Relaxed point defects in CuNbO3 (C2/m)

Each is one defect in a periodic cell, named by the atoms that it adds and removes. Nearby atoms may have rearranged, and its site needn't be the most stable one. Unless it was free, the lattice is the bulk crystal's, which may come from another functional.

Ti in place of one Cu atom (Cu15Nb16O48Ti, charge +3), loosely relaxed in r2SCAN:
80
Lattice="0.0827 -8.5512 -6.7457 -0.0827 -8.5512 6.7457 -9.4621 0 -6.7852" pbc="T T T"
O -8.122 -8.545 -10.756
Nb -9.377 -10.294 -10.279
O -5.951 -7.353 -9.909
O -5.866 -9.973 -9.348
Nb -6.998 -8.59 -8.575
O -8.436 -7.071 -8.527
O -8.492 -9.882 -8.449
Cu -6.76 -12.726 -8.178
Cu -2.083 -8.556 -8.176
Cu -6.779 -4.394 -8.191
O -6.355 -8.391 -6.897
Cu -9.386 -7.164 -6.892
Cu -9.388 -9.831 -6.809
Cu -4.686 -5.726 -6.754
O -7.706 -12.569 -6.668
Cu -4.66 -11.486 -6.7
O -3.152 -8.578 -6.702
O -7.815 -4.429 -6.723
Cu -7.331 -8.453 -5.362
Cu -2.595 -4.364 -5.334
O -5.74 -14.393 -5.234
O -0.998 -7.153 -5.176
O -5.619 -2.881 -5.192
O -5.63 -11.42 -5.111
O -0.959 -9.981 -5.144
O -5.617 -5.751 -5.142
Nb -7.061 -4.318 -5.078
Nb -2.478 -8.56 -5.019
Ti -6.97 -15.953 -4.853
Nb -7.166 -12.711 -4.946
O -8.182 -14.525 -4.499
O -8.222 -2.905 -4.232
O -3.536 -9.941 -4.054
O -3.534 -7.201 -4.085
O -8.211 -5.622 -4.12
O -8.341 -11.566 -4.017
O -3.478 -12.839 -3.807
O -8.206 -8.533 -3.731
O -3.503 -4.284 -3.746
Nb -9.468 -6.845 -3.514
Nb -4.525 -14.503 -3.418
Nb -4.678 -2.571 -3.434
Nb -4.817 -11.059 -3.252
Nb -0.141 -6.843 -3.349
Nb -4.762 -5.991 -3.306
O -5.967 -12.895 -3.048
O -1.152 -8.518 -2.979
O -5.949 -4.285 -3.01
O -1.247 -14.263 -2.694
O -1.192 -5.51 -2.689
O -1.126 -11.442 -2.59
O -1.283 -2.843 -2.597
O -6.018 -7.151 -2.462
O -6.018 -9.892 -2.414
Nb -2.228 -12.844 -1.824
Nb -2.385 -4.222 -1.658
O -3.858 -14.378 -1.627
O -3.809 -11.538 -1.609
O -8.617 -9.926 -1.56
Nb -7.207 -8.457 -1.628
O -8.695 -7.127 -1.611
O -3.75 -5.707 -1.561
O -3.827 -2.839 -1.566
Cu -2.064 -8.572 -1.391
Cu -0.254 -15.75 -0.086
O -1.699 -12.966 -0.099
O -1.521 -4.219 -0.058
Cu -4.754 -11.626 -0.02
O -3.185 -8.667 0.014
Cu -4.764 -5.597 -0.012
Cu -0.163 -1.357 -0.026
O -6.779 -8.228 0.221
Cu -2.651 -4.235 1.347
O -0.887 -7.167 1.5
O -0.864 -9.968 1.572
Nb -2.37 -8.608 1.638
O -3.469 -7.152 2.493
O -3.529 -9.903 2.593
Nb -0.113 -10.227 3.469
O -1.293 -8.553 3.735

Ti in place of one Cu atom (Cu15Nb16O48Ti, charge +1, atomic moments summing to 1.8 μB), loosely relaxed in r2SCAN:
80
Lattice="0.0827 -8.5512 -6.7457 -0.0827 -8.5512 6.7457 -9.4621 0 -6.7852" pbc="T T T"
O -8.167 -8.619 -10.522
Nb -9.414 -6.889 -10.176
O -5.966 -7.137 -9.467
O -5.832 -9.937 -9.347
Nb -6.988 -8.578 -8.578
O -8.52 -9.911 -8.352
O -8.516 -7.065 -8.442
Cu -6.882 -4.303 -8.225
Cu -6.745 -12.905 -8.135
O -7.946 -13.089 -6.77
Cu -4.661 -11.482 -6.791
Cu -9.457 -9.783 -6.775
O -6.446 -8.452 -6.849
Cu -9.423 -7.14 -6.791
O -3.093 -8.696 -6.717
Cu -4.712 -5.616 -6.748
O -7.788 -4.364 -6.664
Ti -9.323 -14.555 -6.527
O -0.8 -7.24 -5.356
Cu -7.375 -8.441 -5.309
O -5.603 -14.212 -5.219
O -5.635 -11.357 -5.223
O -5.661 -5.715 -5.165
O -5.702 -2.874 -5.161
Nb -7.019 -12.749 -5.091
O -0.881 -10.052 -5.121
Nb -2.373 -8.591 -5.055
Nb -7.15 -4.335 -4.959
O -8.426 -14.34 -4.676
O -8.253 -11.496 -4.233
O -3.473 -7.191 -4.201
O -3.507 -9.919 -4.092
O -8.285 -2.962 -4.073
O -8.23 -5.677 -4.019
O -3.462 -4.285 -3.859
O -3.495 -12.804 -3.702
O -8.256 -8.511 -3.697
Nb -4.728 -14.547 -3.414
Nb -9.457 -10.262 -3.415
Nb -4.718 -6.027 -3.392
Nb -4.69 -2.588 -3.437
Nb -4.773 -11.054 -3.31
Nb 0.017 -10.313 -3.349
O -6.088 -12.829 -3.104
O -1.193 -8.499 -3.072
O -5.928 -4.283 -2.99
O -1.168 -5.614 -2.776
O -1.28 -14.209 -2.625
O -6.026 -9.88 -2.574
O -6.022 -7.146 -2.609
O -1.172 -2.884 -2.618
O -1.249 -11.406 -2.421
Nb -2.3 -4.282 -1.822
Nb -2.383 -12.86 -1.746
Nb -7.16 -8.484 -1.701
O -3.893 -14.246 -1.604
O -3.889 -11.406 -1.565
O -8.614 -9.937 -1.593
O -3.768 -5.722 -1.643
O -3.791 -2.894 -1.641
Cu -2.069 -8.449 -1.464
Cu -2.202 -0.139 -1.471
O -8.765 -7.033 -1.319
O -1.348 -13.409 -0.071
O -6.383 -8.48 -0.055
Cu -4.731 -5.618 -0.055
O -1.719 -4.349 -0.1
Cu -4.786 -11.524 0.029
O -3.043 -8.472 0.038
Cu -0.003 -1.406 0.041
Cu -2.609 -13.036 1.272
Cu -7.343 -8.661 1.439
Cu -2.667 -4.311 1.439
O -0.919 -9.947 1.593
O -0.911 -7.111 1.61
Nb -2.409 -8.534 1.737
O -3.546 -9.952 2.526
O -3.56 -7.184 2.616
Nb -0.09 -6.849 3.437
O -1.295 -8.564 3.749

Ti in place of one Cu atom (Cu15Nb16O48Ti, charge +2, atomic moments summing to 0.9 μB), loosely relaxed in r2SCAN:
80
Lattice="0.0827 -8.5512 -6.7457 -0.0827 -8.5512 6.7457 -9.4621 0 -6.7852" pbc="T T T"
O -8.144 -8.582 -10.707
Nb -9.332 -10.242 -10.291
O -5.986 -7.283 -9.804
O -5.869 -9.962 -9.36
Nb -7.003 -8.576 -8.574
O -8.464 -7.071 -8.507
O -8.498 -9.878 -8.425
Cu -6.794 -12.738 -8.187
Cu -2.077 -8.548 -8.178
Cu -6.763 -4.405 -8.178
O -6.355 -8.367 -6.893
Cu -9.396 -7.169 -6.876
Cu -9.384 -9.842 -6.792
Cu -4.675 -5.716 -6.76
O -7.747 -12.571 -6.678
Cu -4.685 -11.49 -6.709
O -3.14 -8.576 -6.705
O -7.817 -4.45 -6.725
Cu -7.332 -8.461 -5.361
O -5.694 -14.309 -5.222
O -0.969 -9.993 -5.151
O -0.993 -7.153 -5.181
O -5.622 -2.892 -5.192
O -5.653 -11.408 -5.118
O -5.606 -5.751 -5.148
Nb -7.077 -4.33 -5.072
Nb -7.164 -12.748 -4.971
Nb -2.463 -8.568 -5.024
Ti -6.913 -15.991 -4.875
O -8.165 -14.536 -4.485
O -8.226 -2.921 -4.246
O -3.545 -9.939 -4.071
O -3.527 -7.204 -4.091
O -8.199 -5.655 -4.123
O -8.34 -11.611 -4.002
O -3.484 -12.825 -3.786
O -3.503 -4.29 -3.752
O -8.206 -8.55 -3.733
Nb -9.485 -6.847 -3.492
Nb -4.56 -14.515 -3.398
Nb -0.115 -6.841 -3.354
Nb -4.698 -2.578 -3.433
Nb -4.816 -11.074 -3.27
Nb -4.76 -6.004 -3.321
O -5.968 -12.887 -3.038
O -1.172 -8.502 -2.991
O -5.96 -4.293 -3.009
O -1.239 -14.234 -2.708
O -1.17 -5.482 -2.718
O -1.106 -11.403 -2.567
O -1.294 -2.819 -2.593
O -6.011 -7.165 -2.476
O -6.018 -9.911 -2.422
Nb -2.219 -12.793 -1.84
Nb -2.385 -4.224 -1.685
O -3.821 -14.355 -1.623
O -3.811 -11.51 -1.603
O -8.627 -9.933 -1.569
Nb -7.203 -8.479 -1.646
O -8.686 -7.124 -1.612
O -3.75 -5.716 -1.571
O -3.843 -2.853 -1.574
Cu -2.08 -8.566 -1.406
Cu -0.229 -15.741 -0.079
O -1.696 -12.926 -0.11
O -1.568 -4.234 -0.06
Cu -4.762 -11.622 -0.024
O -3.163 -8.67 0.023
Cu -4.757 -5.582 -0.023
Cu -0.146 -1.352 -0.019
O -6.764 -8.295 0.172
Cu -2.668 -12.898 1.408
Cu -2.652 -4.237 1.374
O -0.886 -7.173 1.515
O -0.869 -9.98 1.58
Nb -2.386 -8.601 1.666
O -3.487 -7.166 2.499
O -3.532 -9.921 2.595
Nb -0.091 -10.247 3.442
O -1.288 -8.557 3.737

Ti in place of one Cu atom (Cu15Nb16O48Ti, charge +4, atomic moments summing to 1 μB), loosely relaxed in r2SCAN:
80
Lattice="0.0827 -8.5512 -6.7457 -0.0827 -8.5512 6.7457 -9.4621 0 -6.7852" pbc="T T T"
O -8.173 -8.544 -10.541
Nb -9.351 -6.815 -10.186
O -5.93 -7.115 -9.376
O -5.913 -9.924 -9.341
Nb -7.026 -8.53 -8.555
O -8.568 -9.903 -8.397
O -8.574 -7.09 -8.397
Cu -6.829 -4.305 -8.221
Cu -6.89 -13.061 -8.109
Cu -4.675 -11.498 -6.804
O -6.451 -8.485 -6.837
Cu -9.439 -1.38 -6.816
O -8.092 -13.399 -6.713
O -2.99 -8.538 -6.712
Cu -4.742 -5.604 -6.734
O -7.822 -4.372 -6.707
O -0.644 -6.959 -5.509
Cu -7.415 -8.423 -5.333
Cu -7.274 -0.168 -5.318
O -5.593 -14.228 -5.19
O -5.623 -11.445 -5.231
O -0.828 -9.872 -5.196
O -5.711 -2.885 -5.154
Nb -7.089 -12.847 -5.078
O -5.717 -5.717 -5.149
Nb -2.394 -8.545 -5.002
Nb -7.163 -4.28 -5.019
O -8.214 -11.414 -4.38
O -3.485 -9.938 -4.223
O -3.436 -7.096 -4.214
O -8.3 -2.869 -4.183
O -8.14 -14.154 -4.086
O -8.309 -5.572 -3.982
O -3.539 -4.278 -3.803
O -3.411 -12.828 -3.681
O -8.283 -8.456 -3.72
Nb -9.478 -10.296 -3.457
Nb -4.723 -14.542 -3.386
Nb -4.767 -11.089 -3.423
Nb 0.005 -10.275 -3.376
Nb -4.758 -5.999 -3.386
Nb -4.774 -2.587 -3.356
O -5.998 -12.784 -3.082
O -1.21 -8.468 -3.123
O -5.987 -4.284 -2.932
O -1.222 -5.653 -2.778
O -5.994 -9.905 -2.694
O -1.172 -2.92 -2.699
O -1.238 -11.511 -2.601
O -6.016 -7.154 -2.57
O -1.072 -14.368 -2.067
Nb -2.318 -4.31 -1.832
Nb -2.457 -12.737 -1.683
O -8.585 -9.993 -1.661
Nb -7.109 -8.549 -1.727
O -3.854 -14.185 -1.568
O -3.849 -11.348 -1.563
O -3.808 -5.701 -1.63
O -3.78 -2.856 -1.631
Cu -2.059 -8.383 -1.487
Cu -2.17 -0.142 -1.484
O -8.658 -7.193 -1.404
Ti -0.164 -14.546 -0.251
O -6.386 -8.694 -0.074
O -1.715 -4.35 -0.123
O -1.492 -13.039 -0.018
Cu -4.821 -11.461 0.008
Cu -0.009 -9.734 -0.024
Cu -0.036 -7.059 0.019
Cu -4.747 -5.62 -0.035
O -2.971 -8.438 0.056
Cu -2.7 -12.883 1.349
Cu -2.621 -4.301 1.437
O -0.917 -9.889 1.561
O -0.958 -7.036 1.659
Nb -2.483 -8.588 1.798
O -3.623 -9.976 2.508
O -3.526 -7.162 2.684
Nb -0.061 -6.854 3.372
O -1.301 -8.615 3.72

Ru in place of one Cu atom (Cu15Nb16O48Ru, charge +1, atomic moments summing to 1.9 μB), loosely relaxed in r2SCAN:
80
Lattice="0.0827 -8.5512 -6.7457 -0.0827 -8.5512 6.7457 -9.4621 0 -6.7852" pbc="T T T"
O -8.2 -8.543 -10.687
Nb -9.311 -10.255 -10.364
O -5.947 -7.241 -9.489
O -5.941 -9.951 -9.44
O -8.514 -9.971 -8.459
Nb -7.042 -8.619 -8.498
O -8.499 -7.187 -8.392
Cu -6.83 -12.781 -8.155
Cu -2.001 -8.52 -8.17
Cu -6.783 -4.444 -8.188
Cu -4.75 -11.541 -6.779
Cu -9.436 -9.907 -6.836
O -6.279 -8.606 -6.848
Cu -9.405 -7.251 -6.776
O -7.872 -4.513 -6.755
Cu -9.434 -15.727 -6.73
O -7.958 -12.689 -6.738
O -3.004 -8.455 -6.683
Cu -4.617 -5.678 -6.707
Cu -7.331 -8.58 -5.372
O -5.702 -14.388 -5.267
O -5.68 -11.502 -5.177
O -0.925 -9.953 -5.201
O -5.651 -2.934 -5.221
Ru -7.197 -15.836 -5.136
Nb -7.156 -12.915 -5.118
O -0.9 -7.108 -5.147
O -5.611 -5.766 -5.149
Nb -7.077 -4.393 -5.123
Nb -2.445 -8.514 -4.957
O -8.223 -2.954 -4.294
O -3.542 -9.973 -4.191
O -8.179 -14.305 -4.068
O -8.233 -11.569 -4.115
O -3.51 -7.163 -4.094
O -8.194 -5.675 -4.124
O -3.481 -12.856 -3.751
O -3.502 -4.27 -3.759
O -8.203 -8.58 -3.749
Nb -9.43 -10.28 -3.495
Nb -4.785 -11.135 -3.386
Nb -9.472 -6.847 -3.409
Nb -4.757 -2.571 -3.444
Nb -0.085 -6.875 -3.308
Nb -4.779 -5.995 -3.259
Nb -4.679 -14.555 -3.21
O -5.941 -12.92 -3.029
O -1.226 -8.557 -3.022
O -5.977 -4.305 -2.99
O -1.139 -11.385 -2.677
O -1.191 -14.225 -2.62
O -1.219 -5.595 -2.611
O -1.216 -2.819 -2.635
O -5.978 -9.977 -2.512
O -5.987 -7.219 -2.536
Nb -2.224 -12.73 -1.879
Nb -2.336 -4.149 -1.795
Nb -7.14 -8.604 -1.663
O -3.756 -14.319 -1.554
O -3.836 -11.474 -1.638
O -8.603 -9.983 -1.604
O -8.599 -7.158 -1.593
O -3.764 -5.677 -1.589
O -3.888 -2.837 -1.619
Cu -2.085 -8.592 -1.42
O -1.742 -12.741 -0.129
Cu -4.783 -11.589 -0.054
O -1.701 -4.144 -0.093
Cu -0.151 -1.381 -0.085
Cu -4.742 -5.636 -0.033
O -3.027 -8.564 0.094
O -6.629 -8.418 0.094
Cu -2.699 -12.819 1.386
Cu -2.695 -4.261 1.389
O -0.888 -9.957 1.568
O -0.894 -7.15 1.592
Nb -2.443 -8.523 1.812
O -3.548 -9.95 2.597
O -3.555 -7.125 2.582
O -1.263 -8.551 3.73

Ru in place of one Cu atom (Cu15Nb16O48Ru, charge +3, atomic moments summing to 1.9 μB), loosely relaxed in r2SCAN:
80
Lattice="0.0827 -8.5512 -6.7457 -0.0827 -8.5512 6.7457 -9.4621 0 -6.7852" pbc="T T T"
O -8.146 -8.502 -10.686
Nb -9.29 -6.831 -10.315
O -6.035 -9.895 -9.737
O -5.859 -7.203 -9.396
O -8.484 -9.979 -8.475
Nb -7.038 -8.514 -8.511
O -8.466 -7.153 -8.415
Cu -6.787 -12.679 -8.201
Cu -2.066 -8.539 -8.179
Cu -6.773 -4.29 -8.176
Cu -9.44 -9.893 -6.867
O -6.306 -8.685 -6.863
Cu -9.413 -7.218 -6.82
O -7.842 -12.633 -6.746
Cu -4.652 -11.394 -6.743
O -3.113 -8.503 -6.7
Cu -4.674 -5.587 -6.723
O -7.736 -4.428 -6.677
Cu -7.332 -8.627 -5.364
O -5.643 -14.195 -5.196
O -5.608 -11.325 -5.153
O -0.954 -9.931 -5.178
O -0.931 -7.099 -5.161
O -5.651 -2.767 -5.234
Nb -7.059 -12.729 -5.111
O -5.641 -5.681 -5.135
Nb -2.452 -8.504 -5.013
Nb -7.142 -4.38 -4.967
Ru -6.827 -1.12 -4.855
O -8.073 -2.538 -4.417
O -8.212 -14.138 -4.236
O -8.212 -11.431 -4.161
O -3.501 -9.886 -4.096
O -3.533 -7.139 -4.087
O -8.364 -5.49 -4.043
O -3.503 -12.8 -3.757
O -3.474 -4.264 -3.781
O -8.213 -8.557 -3.739
Nb -4.735 -14.52 -3.415
Nb -0.122 -10.217 -3.362
Nb -4.724 -11.096 -3.329
Nb -4.817 -6.035 -3.256
Nb -4.531 -2.591 -3.349
O -5.952 -12.802 -3.01
O -1.166 -8.575 -2.983
O -5.955 -4.23 -3.044
O -1.141 -11.605 -2.728
O -1.243 -2.882 -2.712
O -1.287 -14.283 -2.601
O -1.119 -5.725 -2.598
O -5.996 -9.952 -2.48
O -6.029 -7.208 -2.458
Nb -2.198 -4.346 -1.85
Nb -2.358 -12.871 -1.715
Nb -7.231 -8.653 -1.706
O -3.843 -14.231 -1.587
O -3.725 -11.376 -1.583
O -8.714 -9.977 -1.643
O -8.624 -7.158 -1.591
O -3.818 -5.602 -1.602
O -3.809 -2.758 -1.596
Cu -2.076 -8.531 -1.395
O -1.577 -12.879 -0.073
O -1.704 -4.23 -0.113
Cu -0.228 -1.343 -0.089
Cu -0.142 -15.729 -0.045
Cu -4.73 -11.485 -0.033
O -3.195 -8.462 0.017
Cu -4.763 -5.479 -0.014
O -6.872 -8.904 0.161
Cu -2.655 -12.855 1.368
Cu -2.682 -4.206 1.398
O -0.946 -9.933 1.508
O -0.884 -7.134 1.562
Nb -2.421 -8.468 1.663
O -3.523 -9.895 2.556
O -3.544 -7.136 2.564
Nb -0.058 -10.269 3.262
Nb -0.099 -6.865 3.427
O -1.295 -8.545 3.723

Ru in place of one Cu atom (Cu15Nb16O48Ru, charge -1), loosely relaxed in r2SCAN:
80
Lattice="0.0827 -8.5512 -6.7457 -0.0827 -8.5512 6.7457 -9.4621 0 -6.7852" pbc="T T T"
O -8.162 -8.612 -10.796
Nb -9.384 -10.299 -10.268
Nb -9.233 -6.977 -10.255
O -5.925 -9.968 -9.436
O -5.763 -7.28 -8.953
O -8.529 -10.008 -8.453
Nb -6.963 -8.672 -8.38
O -8.427 -7.257 -8.392
Cu -6.843 -12.692 -8.188
Cu -2.021 -8.497 -8.168
Cu -6.815 -4.342 -8.192
O -8.009 -12.481 -6.806
Cu -4.689 -11.463 -6.763
Cu -9.456 -9.923 -6.828
Cu -9.381 -7.287 -6.806
Cu -4.707 -5.686 -6.798
O -6.25 -8.981 -6.727
O -2.991 -8.483 -6.656
O -7.886 -4.373 -6.748
O -5.731 -14.174 -5.342
Cu -7.346 -8.705 -5.328
Nb -7.19 -12.692 -5.189
O -5.661 -11.378 -5.171
O -0.952 -9.998 -5.192
O -5.633 -5.754 -5.186
O -5.582 -2.92 -5.201
O -0.914 -7.089 -5.143
Nb -7.046 -4.273 -5.131
Ru -7.145 -15.616 -4.927
Nb -2.392 -8.534 -4.935
O -8.215 -2.933 -4.26
O -8.219 -11.362 -4.158
O -3.548 -9.93 -4.13
O -3.523 -7.187 -4.088
O -8.163 -5.622 -4.147
O -8.166 -14.015 -4.048
O -3.578 -12.858 -3.795
O -3.46 -4.316 -3.759
O -8.22 -8.529 -3.726
Nb -9.401 -6.83 -3.487
Nb -4.949 -14.59 -3.401
Nb -4.802 -11.084 -3.318
Nb -4.799 -6.019 -3.327
Nb -4.685 -2.586 -3.336
O -6.001 -12.84 -3.04
O -1.156 -8.581 -3.039
O -5.959 -4.287 -3.006
O -1.208 -14.28 -2.701
O -1.195 -11.491 -2.741
O -1.076 -5.699 -2.611
O -1.189 -2.863 -2.61
O -6.005 -7.199 -2.522
O -5.979 -9.917 -2.42
Nb -2.348 -12.903 -1.95
Nb -2.207 -4.397 -1.892
O -3.881 -14.258 -1.675
O -3.813 -11.433 -1.637
O -8.608 -9.916 -1.567
Nb -7.158 -8.516 -1.552
O -8.614 -7.094 -1.598
O -3.785 -5.721 -1.637
O -3.819 -2.88 -1.613
Cu -2.022 -8.561 -1.439
O -1.826 -12.906 -0.199
Cu -4.796 -5.529 -0.124
O -1.765 -4.354 -0.122
Cu -0.007 -15.656 0.038
Cu -4.736 -11.598 -0.041
Cu -0.144 -1.335 -0.045
O -2.97 -8.551 0.074
O -6.659 -8.267 0.188
Cu -2.719 -12.901 1.354
Cu -2.776 -4.301 1.355
O -0.906 -9.937 1.586
O -0.888 -7.15 1.56
Nb -2.482 -8.489 1.824
O -3.674 -7.125 2.507
O -3.535 -9.953 2.594
Nb -0.051 -10.221 3.356
O -1.3 -8.521 3.721

Ru in place of one Cu atom (Cu15Nb16O48Ru, charge -3), loosely relaxed in r2SCAN:
80
Lattice="0.0827 -8.5512 -6.7457 -0.0827 -8.5512 6.7457 -9.4621 0 -6.7852" pbc="T T T"
O -8.121 -8.614 -10.623
Nb -9.375 -6.916 -10.602
Nb -9.413 -10.26 -10.282
O -5.886 -9.91 -9.399
O -5.886 -7.184 -9.424
Nb -7.125 -8.495 -8.547
O -8.527 -7.145 -8.49
O -8.515 -9.981 -8.426
Cu -6.765 -4.307 -8.167
Cu -6.765 -12.807 -8.148
Cu -1.971 -8.519 -8.027
O -6.44 -8.515 -6.85
Cu -4.608 -11.502 -6.753
Cu -9.414 -9.861 -6.807
O -7.811 -12.798 -6.69
O -3.29 -8.531 -6.717
Cu -4.704 -5.636 -6.736
O -7.828 -4.431 -6.711
Cu -7.38 -8.528 -5.318
Cu -2.607 -4.471 -5.33
O -5.627 -14.208 -5.17
O -5.584 -11.37 -5.177
O -0.941 -10.114 -5.188
Nb -2.308 -8.483 -5.169
O -5.611 -2.927 -5.173
O -1.478 -6.603 -5.095
O -5.666 -5.774 -5.145
Nb -7.067 -4.284 -5.053
Nb -7.097 -12.751 -5.003
O -8.197 -11.342 -4.213
O -3.405 -9.955 -4.17
O -8.238 -2.924 -4.243
O -8.181 -14.059 -4.068
O -3.67 -7.368 -4.04
O -8.199 -5.611 -4.039
O -3.457 -12.809 -3.755
O -8.248 -8.516 -3.703
O -3.504 -4.394 -3.734
Nb -4.733 -14.516 -3.375
Nb -4.69 -11.004 -3.372
Nb -9.442 -6.84 -3.402
Nb -4.782 -6.1 -3.328
Nb -4.736 -2.582 -3.288
O -1.16 -8.522 -3.146
O -5.933 -12.783 -3.007
O -5.967 -4.261 -3.002
O -1.128 -5.743 -2.655
O -1.21 -2.94 -2.683
O -1.219 -14.257 -2.593
O -1.154 -11.447 -2.59
O -5.958 -9.855 -2.617
O -6.114 -7.101 -2.437
Nb -2.234 -4.463 -1.9
Nb -2.297 -12.805 -1.826
O -3.848 -14.221 -1.595
O -3.793 -11.384 -1.592
O -8.536 -10.097 -1.627
Nb -7.166 -8.56 -1.569
O -3.817 -5.754 -1.579
O -3.773 -2.893 -1.618
Cu -1.979 -8.462 -1.503
O -8.698 -7.184 -1.472
O -1.723 -12.83 -0.096
Cu -0.004 -7.178 -0.076
O -1.719 -4.42 -0.137
Cu -4.77 -11.509 -0.024
O -6.166 -8.769 -0.04
Cu -4.767 -5.583 -0.006
Cu -0.022 -1.18 -0.029
O -2.872 -8.501 0.059
Ru -0.236 -15.747 0.317
Cu -7.673 -8.396 1.044
Cu -2.68 -4.275 1.372
O -0.875 -9.919 1.584
O -0.859 -7.138 1.616
Nb -2.427 -8.576 1.824
O -3.556 -9.996 2.536
O -3.531 -7.142 2.595
Nb -0.042 -10.259 3.419
O -1.305 -8.581 3.784

Ru in place of one Cu atom (Cu15Nb16O48Ru, charge -2, atomic moments summing to 1 μB), loosely relaxed in r2SCAN:
80
Lattice="0.0827 -8.5512 -6.7457 -0.0827 -8.5512 6.7457 -9.4621 0 -6.7852" pbc="T T T"
O -8.122 -8.604 -10.617
Nb -9.367 -6.898 -10.519
Nb -9.407 -10.263 -10.249
O -5.887 -9.904 -9.402
O -5.899 -7.168 -9.415
Nb -7.099 -8.502 -8.548
O -8.539 -7.158 -8.497
O -8.512 -9.986 -8.426
Cu -6.763 -4.301 -8.155
Cu -6.776 -12.789 -8.143
Cu -2.029 -8.498 -8.07
O -6.418 -8.512 -6.855
Cu -4.615 -11.493 -6.758
Cu -9.417 -9.851 -6.807
O -7.845 -12.769 -6.696
O -3.283 -8.505 -6.711
Cu -4.708 -5.627 -6.736
O -7.848 -4.423 -6.711
Cu -7.374 -8.527 -5.334
Cu -2.6 -4.448 -5.335
O -5.644 -14.213 -5.173
O -5.593 -11.37 -5.181
O -0.937 -10.07 -5.209
O -5.617 -2.922 -5.173
Nb -2.34 -8.48 -5.147
O -1.406 -6.643 -5.1
O -5.666 -5.765 -5.142
Nb -7.069 -4.284 -5.061
Nb -7.084 -12.75 -5.034
O -8.247 -2.906 -4.258
O -8.193 -11.369 -4.175
O -3.419 -9.95 -4.178
O -8.201 -14.073 -4.113
O -3.654 -7.344 -4.032
O -8.197 -5.604 -4.035
O -3.467 -12.808 -3.758
O -8.243 -8.526 -3.719
O -3.5 -4.378 -3.741
Nb -4.741 -14.506 -3.371
Nb -4.692 -11.016 -3.364
Nb -9.495 -10.258 -3.392
Nb -9.434 -6.846 -3.412
Nb -4.775 -6.074 -3.324
Nb -4.733 -2.583 -3.296
O -1.158 -8.539 -3.142
O -5.94 -12.781 -3.004
O -5.969 -4.255 -2.995
O -1.199 -2.92 -2.665
O -1.206 -14.26 -2.59
O -1.165 -11.449 -2.62
O -5.972 -9.866 -2.632
O -1.141 -5.74 -2.631
O -6.102 -7.096 -2.439
Nb -2.236 -4.436 -1.892
Nb -2.3 -12.825 -1.831
O -3.848 -14.221 -1.594
O -3.793 -11.386 -1.596
O -8.562 -10.048 -1.598
Nb -7.126 -8.564 -1.585
O -3.819 -5.729 -1.575
O -3.775 -2.881 -1.619
Cu -1.983 -8.484 -1.499
O -8.683 -7.233 -1.492
O -1.724 -12.829 -0.104
Cu 0 -7.178 -0.072
O -1.712 -4.381 -0.132
Cu -4.772 -11.498 -0.025
O -6.151 -8.784 -0.043
Cu -4.773 -5.576 -0.004
Cu -0.034 -1.346 -0.011
O -2.874 -8.503 0.063
Ru -0.218 -15.879 0.297
Cu -7.619 -8.42 1.08
Cu -2.684 -4.271 1.372
O -0.876 -9.924 1.589
O -0.857 -7.139 1.614
Nb -2.438 -8.562 1.832
O -3.556 -9.994 2.537
O -3.545 -7.134 2.596
O -1.305 -8.575 3.778

Ru in place of one Cu atom (Cu15Nb16O48Ru, atomic moments summing to 0.9 μB), loosely relaxed in r2SCAN:
80
Lattice="0.0827 -8.5512 -6.7457 -0.0827 -8.5512 6.7457 -9.4621 0 -6.7852" pbc="T T T"
O -8.093 -8.672 -10.636
Nb -9.209 -6.977 -10.349
Nb -9.397 -10.337 -10.209
O -6.104 -7.145 -9.407
O -5.835 -9.888 -9.317
O -8.473 -10.024 -8.373
Nb -7.054 -8.612 -8.4
O -8.526 -7.212 -8.426
Cu -6.809 -12.76 -8.186
Cu -2.001 -8.587 -8.162
Cu -6.806 -4.296 -8.181
O -7.899 -12.667 -6.754
Cu -9.428 -9.91 -6.792
O -6.23 -8.509 -6.78
Cu -4.737 -5.686 -6.793
Cu -4.599 -11.516 -6.72
O -7.884 -4.242 -6.744
O -2.958 -8.663 -6.642
Cu -7.341 -8.515 -5.356
Cu -2.609 -4.412 -5.367
O -5.667 -14.218 -5.315
O -5.589 -11.374 -5.15
O -0.886 -10.073 -5.157
O -0.881 -7.21 -5.177
O -5.659 -5.734 -5.187
O -5.58 -2.88 -5.159
Nb -7.159 -12.649 -5.09
Nb -7.041 -4.231 -5.126
Nb -2.397 -8.644 -4.909
Ru -6.827 -15.865 -4.68
O -8.245 -13.981 -4.16
O -8.174 -11.253 -4.212
O -8.211 -5.597 -4.204
O -8.187 -2.932 -4.173
O -3.505 -9.99 -4.058
O -3.521 -7.228 -4.145
O -3.53 -12.869 -3.772
O -8.24 -8.488 -3.753
O -3.46 -4.346 -3.752
Nb -9.457 -6.815 -3.596
Nb -4.78 -14.543 -3.444
Nb -4.755 -6.03 -3.381
Nb -4.842 -11.07 -3.228
Nb -4.713 -2.602 -3.249
O -5.999 -12.809 -3.041
O -1.135 -8.612 -3.04
O -5.941 -4.28 -3.003
O -1.27 -14.294 -2.749
O -1.088 -5.771 -2.691
O -1.163 -11.517 -2.62
O -6.032 -7.143 -2.557
O -1.149 -2.949 -2.636
O -5.98 -9.849 -2.401
Nb -2.326 -12.941 -1.89
Nb -2.192 -4.476 -1.895
O -8.73 -7.056 -1.679
O -3.899 -14.325 -1.649
O -3.806 -11.479 -1.596
O -8.608 -9.905 -1.59
Nb -7.241 -8.397 -1.621
O -3.777 -5.775 -1.649
O -3.753 -2.935 -1.588
Cu -2.048 -8.584 -1.453
O -1.777 -13.034 -0.156
Cu -0.186 -15.712 -0.095
Cu -0.03 -7.253 -0.072
Cu -4.765 -5.58 -0.118
O -1.728 -4.452 -0.131
Cu -4.717 -11.578 0.013
O -3.05 -8.641 0.038
Cu -0.104 -1.376 -0.031
O -6.943 -8.036 0.146
Cu -2.73 -4.334 1.361
O -0.984 -7.167 1.514
O -0.915 -9.963 1.582
Nb -2.492 -8.627 1.77
O -3.542 -10.028 2.592
O -3.634 -7.224 2.568
Nb -0.075 -10.224 3.407
O -1.308 -8.567 3.706
